Relaxed structures: P-3m1 Ti2O(0001) on P63/mmc Ti(0001)

7 cells of Ti2O(0001) on 7 of Ti(0001), with [4-510] along [5-4-10]; the film is strained by −0.6% and −0.6% in the plane and +0.5% along its normal. The learned potential PET-MAD placed the film on the substrate, for up to three pairs of terminations. DFT then relaxed up to 6 Å on each side of the interface, with the rest of the substrate held and the rest of the film rigid, and the same atoms of each slab alone.

The interface (21 O and 77 Ti atoms), relaxed in r2SCAN+rVV10:
98
Lattice="-1.465 7.6124 0 -5.86 -5.0749 0 0 0 38.4" pbc="T T F"
Ti -5.869 -1.69 7
Ti -2.939 -1.69 7
Ti -4.404 0.847 7
Ti -1.474 0.847 7
Ti -5.869 3.385 7
Ti -2.939 3.385 7
Ti -1.474 5.922 7
Ti -5.86 -3.384 9.171
Ti -4.395 -0.847 9.171
Ti -1.465 -0.847 9.171
Ti -5.86 1.691 9.171
Ti -2.93 1.691 9.171
Ti -4.395 4.228 9.171
Ti -1.465 4.228 9.171
Ti -5.86 -1.692 11.53
Ti -2.93 -1.692 11.53
Ti -4.395 0.846 11.53
Ti -1.465 0.846 11.53
Ti -5.86 3.383 11.53
Ti -2.93 3.383 11.53
Ti -1.465 5.921 11.53
Ti -5.851 -3.405 13.826
Ti -4.42 -0.851 13.827
Ti -2.933 1.685 13.833
Ti -4.392 4.244 13.825
Ti -1.473 4.196 13.849
Ti -1.488 -0.831 13.851
Ti -5.832 1.698 13.853
Ti -1.463 5.913 16.021
Ti -5.892 -1.767 16.099
Ti -2.972 -1.649 16.103
Ti -4.346 0.777 16.107
Ti -1.442 0.903 16.107
Ti -5.792 3.38 16.107
Ti -2.998 3.363 16.095
Ti -1.843 2.915 18.546
Ti -4.213 4.724 18.549
Ti -5.502 -3.864 18.557
Ti -4.964 -0.986 18.553
Ti -2.383 0.062 18.55
Ti -4.589 1.963 18.558
Ti -1.474 5.874 18.635
Ti -6.072 -2.326 20.8
Ti -3.347 -1.267 20.802
Ti -0.643 -0.152 20.789
Ti -5.642 0.557 20.789
Ti -2.937 1.645 20.792
Ti -5.256 3.457 20.804
Ti -2.531 4.53 20.787
O -4.404 -2.583 22.114
O -3.981 0.314 22.111
O -1.264 1.409 22.11
O -6.293 2.122 22.108
O -3.571 3.213 22.11
O -0.849 4.312 22.108
O -3.139 6.114 22.108
Ti -5.45 -3.913 23.413
Ti -5.033 -1.012 23.413
Ti -2.311 0.075 23.413
Ti -4.613 1.887 23.414
Ti -1.893 2.975 23.413
Ti -4.194 4.788 23.413
Ti -1.474 5.875 23.41
Ti -6.078 -2.343 25.638
Ti -3.357 -1.255 25.638
Ti -0.636 -0.168 25.638
Ti -5.659 0.557 25.638
Ti -2.939 1.645 25.638
Ti -5.241 3.457 25.638
Ti -2.52 4.545 25.638
O -4.403 -2.583 26.944
O -3.984 0.317 26.944
O -1.264 1.404 26.944
O -6.287 2.129 26.944
O -3.566 3.217 26.944
O -0.845 4.304 26.944
O -3.147 6.117 26.944
Ti -5.446 -3.914 28.216
Ti -5.028 -1.014 28.216
Ti -2.307 0.074 28.216
Ti -4.609 1.886 28.216
Ti -1.888 2.974 28.216
Ti -4.191 4.786 28.216
Ti -1.47 5.873 28.216
Ti -6.079 -2.348 30.565
Ti -3.358 -1.26 30.565
Ti -0.637 -0.173 30.565
Ti -5.66 0.552 30.565
Ti -2.939 1.64 30.565
Ti -5.241 3.452 30.565
Ti -2.521 4.54 30.565
O -4.405 -2.59 31.461
O -3.987 0.31 31.461
O -1.266 1.398 31.461
O -6.289 2.123 31.461
O -3.568 3.21 31.461
O -0.847 4.298 31.461
O -3.149 6.11 31.461

The strained slab of P-3m1 Ti2O(0001) alone (21 O and 42 Ti atoms), relaxed in r2SCAN+rVV10:
63
Lattice="-1.465 7.6124 0 -5.86 -5.0749 0 0 0 25.92" pbc="T T F"
Ti -5.451 -3.929 6.532
Ti -5.033 -1.028 6.532
Ti -2.311 0.058 6.532
Ti -4.613 1.871 6.532
Ti -1.893 2.958 6.532
Ti -4.196 4.771 6.532
Ti -1.475 5.859 6.532
Ti -6.078 -2.358 8.727
Ti -3.358 -1.271 8.727
Ti -0.637 -0.183 8.728
Ti -5.66 0.542 8.727
Ti -2.939 1.629 8.727
Ti -5.241 3.442 8.727
Ti -2.52 4.529 8.727
O -4.404 -2.6 10.042
O -3.985 0.3 10.042
O -1.265 1.388 10.043
O -6.287 2.113 10.043
O -3.567 3.2 10.042
O -0.846 4.287 10.042
O -3.148 6.1 10.042
Ti -5.45 -3.928 11.352
Ti -5.031 -1.028 11.352
Ti -2.311 0.059 11.352
Ti -4.613 1.872 11.352
Ti -1.892 2.959 11.352
Ti -4.194 4.772 11.352
Ti -1.473 5.859 11.352
Ti -6.077 -2.359 13.576
Ti -3.356 -1.272 13.576
Ti -0.636 -0.184 13.576
Ti -5.658 0.541 13.576
Ti -2.938 1.628 13.576
Ti -5.24 3.441 13.576
Ti -2.519 4.528 13.576
O -4.402 -2.6 14.882
O -3.983 0.3 14.882
O -1.263 1.388 14.882
O -6.286 2.113 14.882
O -3.565 3.2 14.882
O -0.844 4.288 14.882
O -3.146 6.1 14.882
Ti -5.445 -3.93 16.155
Ti -5.027 -1.031 16.155
Ti -2.306 0.057 16.155
Ti -4.608 1.869 16.155
Ti -1.888 2.957 16.155
Ti -4.19 4.769 16.155
Ti -1.469 5.857 16.155
Ti -6.078 -2.365 18.504
Ti -3.357 -1.277 18.504
Ti -0.636 -0.19 18.504
Ti -5.659 0.535 18.504
Ti -2.938 1.623 18.504
Ti -5.241 3.435 18.504
Ti -2.52 4.523 18.504
O -4.404 -2.606 19.399
O -3.986 0.294 19.399
O -1.265 1.381 19.399
O -6.288 2.106 19.399
O -3.567 3.193 19.399
O -0.846 4.281 19.399
O -3.148 6.094 19.399

The interface (21 O and 77 Ti atoms), relaxed in r2SCAN+rVV10:
98
Lattice="-1.465 7.6124 0 -5.86 -5.0749 0 0 0 38.4" pbc="T T F"
Ti -5.869 -1.69 7.283
Ti -2.939 -1.69 7.283
Ti -4.404 0.847 7.283
Ti -1.474 0.847 7.283
Ti -5.869 3.385 7.283
Ti -2.939 3.385 7.283
Ti -1.474 5.922 7.283
Ti -5.86 -3.384 9.454
Ti -4.395 -0.847 9.454
Ti -1.465 -0.847 9.454
Ti -5.86 1.691 9.454
Ti -2.93 1.691 9.454
Ti -4.395 4.228 9.454
Ti -1.465 4.228 9.454
Ti -5.86 -1.692 11.813
Ti -2.93 -1.692 11.813
Ti -4.395 0.846 11.813
Ti -1.465 0.846 11.813
Ti -5.86 3.383 11.813
Ti -2.93 3.383 11.813
Ti -1.465 5.921 11.813
Ti -4.349 -0.887 14.056
Ti -5.892 1.682 14.077
Ti -4.39 4.154 14.136
Ti -1.527 4.263 14.129
Ti -5.837 -3.492 14.173
Ti -1.544 -0.814 14.164
Ti -2.825 1.793 14.185
Ti -5.842 -1.681 16.249
Ti -4.392 0.834 16.236
Ti -1.479 5.981 16.346
Ti -2.999 -1.789 16.398
Ti -5.783 3.279 16.414
Ti -1.48 0.802 16.473
Ti -2.847 3.469 16.541
O -5.755 -4.86 17.832
O -4.458 4.041 17.879
O -2.537 -0.642 17.973
O -2.081 2.13 17.988
O -1.72 4.973 18.017
O -5.247 -1.849 18.056
O -4.905 1.068 18.055
Ti -4.637 -3.416 19.227
Ti -4.225 -0.501 19.246
Ti -3.811 2.397 19.2
Ti -3.394 5.298 19.215
Ti -1.501 0.58 19.275
Ti -6.548 1.287 19.256
Ti -1.083 3.46 19.258
Ti -3.606 -2.086 21.454
Ti -5.904 -0.276 21.475
Ti -3.188 0.819 21.464
Ti -0.456 1.898 21.477
Ti -5.489 2.621 21.455
Ti -2.771 3.714 21.451
Ti -2.354 6.607 21.472
O -5.693 -4.751 22.768
O -5.273 -1.848 22.766
O -2.56 -0.759 22.765
O -4.86 1.057 22.763
O -2.14 2.144 22.764
O -4.441 3.953 22.758
O -1.723 5.035 22.764
Ti -4.649 -3.418 24.056
Ti -4.23 -0.518 24.056
Ti -1.51 0.569 24.056
Ti -6.533 1.294 24.056
Ti -3.812 2.382 24.056
Ti -1.091 3.469 24.056
Ti -3.393 5.282 24.056
Ti -3.611 -2.089 26.282
Ti -5.913 -0.277 26.282
Ti -3.192 0.811 26.282
Ti -0.472 1.898 26.282
Ti -5.495 2.623 26.282
Ti -2.774 3.711 26.282
Ti -2.355 6.611 26.282
O -5.703 -4.745 27.592
O -5.284 -1.845 27.592
O -2.563 -0.758 27.592
O -4.865 1.055 27.592
O -2.145 2.142 27.592
O -4.447 3.955 27.592
O -1.726 5.042 27.592
Ti -4.655 -3.419 28.872
Ti -4.236 -0.519 28.872
Ti -1.515 0.568 28.872
Ti -6.538 1.293 28.872
Ti -3.818 2.381 28.872
Ti -1.097 3.468 28.872
Ti -3.399 5.28 28.872
Ti -3.615 -2.086 31.102
Ti -5.917 -0.274 31.102
Ti -3.196 0.814 31.102
Ti -0.475 1.901 31.102
Ti -5.498 2.626 31.102
Ti -2.778 3.714 31.102
Ti -2.359 6.614 31.102

The strained slab of P-3m1 Ti2O(0001) alone (21 O and 42 Ti atoms), relaxed in r2SCAN+rVV10:
63
Lattice="-1.465 7.6124 0 -5.86 -5.0749 0 0 0 25.92" pbc="T T F"
O -5.699 -4.767 6.551
O -5.281 -1.867 6.551
O -2.56 -0.779 6.551
O -4.862 1.033 6.551
O -2.141 2.12 6.551
O -4.444 3.933 6.551
O -1.723 5.02 6.551
Ti -4.653 -3.438 7.419
Ti -4.234 -0.538 7.419
Ti -1.514 0.549 7.419
Ti -6.537 1.274 7.419
Ti -3.816 2.362 7.419
Ti -1.095 3.449 7.419
Ti -3.397 5.261 7.419
Ti -3.606 -2.11 9.805
Ti -5.908 -0.298 9.805
Ti -3.188 0.79 9.805
Ti -0.467 1.877 9.805
Ti -5.49 2.602 9.805
Ti -2.769 3.69 9.805
Ti -2.351 6.59 9.805
O -5.698 -4.769 11.081
O -5.279 -1.869 11.081
O -2.559 -0.782 11.081
O -4.861 1.031 11.081
O -2.14 2.118 11.081
O -4.442 3.931 11.081
O -1.721 5.018 11.081
Ti -4.65 -3.44 12.347
Ti -4.231 -0.54 12.347
Ti -1.51 0.547 12.347
Ti -6.533 1.272 12.347
Ti -3.813 2.36 12.347
Ti -1.092 3.447 12.347
Ti -3.394 5.26 12.347
Ti -3.612 -2.111 14.573
Ti -5.914 -0.298 14.573
Ti -3.193 0.789 14.573
Ti -0.473 1.877 14.573
Ti -5.495 2.602 14.573
Ti -2.775 3.689 14.573
Ti -2.356 6.589 14.573
O -5.704 -4.767 15.883
O -5.285 -1.867 15.883
O -2.564 -0.779 15.883
O -4.866 1.033 15.883
O -2.146 2.12 15.883
O -4.448 3.933 15.883
O -1.727 5.021 15.883
Ti -4.655 -3.441 17.163
Ti -4.237 -0.541 17.163
Ti -1.516 0.546 17.163
Ti -6.539 1.271 17.163
Ti -3.818 2.359 17.163
Ti -1.098 3.446 17.163
Ti -3.4 5.259 17.163
Ti -3.616 -2.108 19.393
Ti -5.918 -0.295 19.393
Ti -3.197 0.792 19.393
Ti -0.476 1.88 19.393
Ti -5.499 2.605 19.393
Ti -2.778 3.692 19.393
Ti -2.36 6.592 19.393
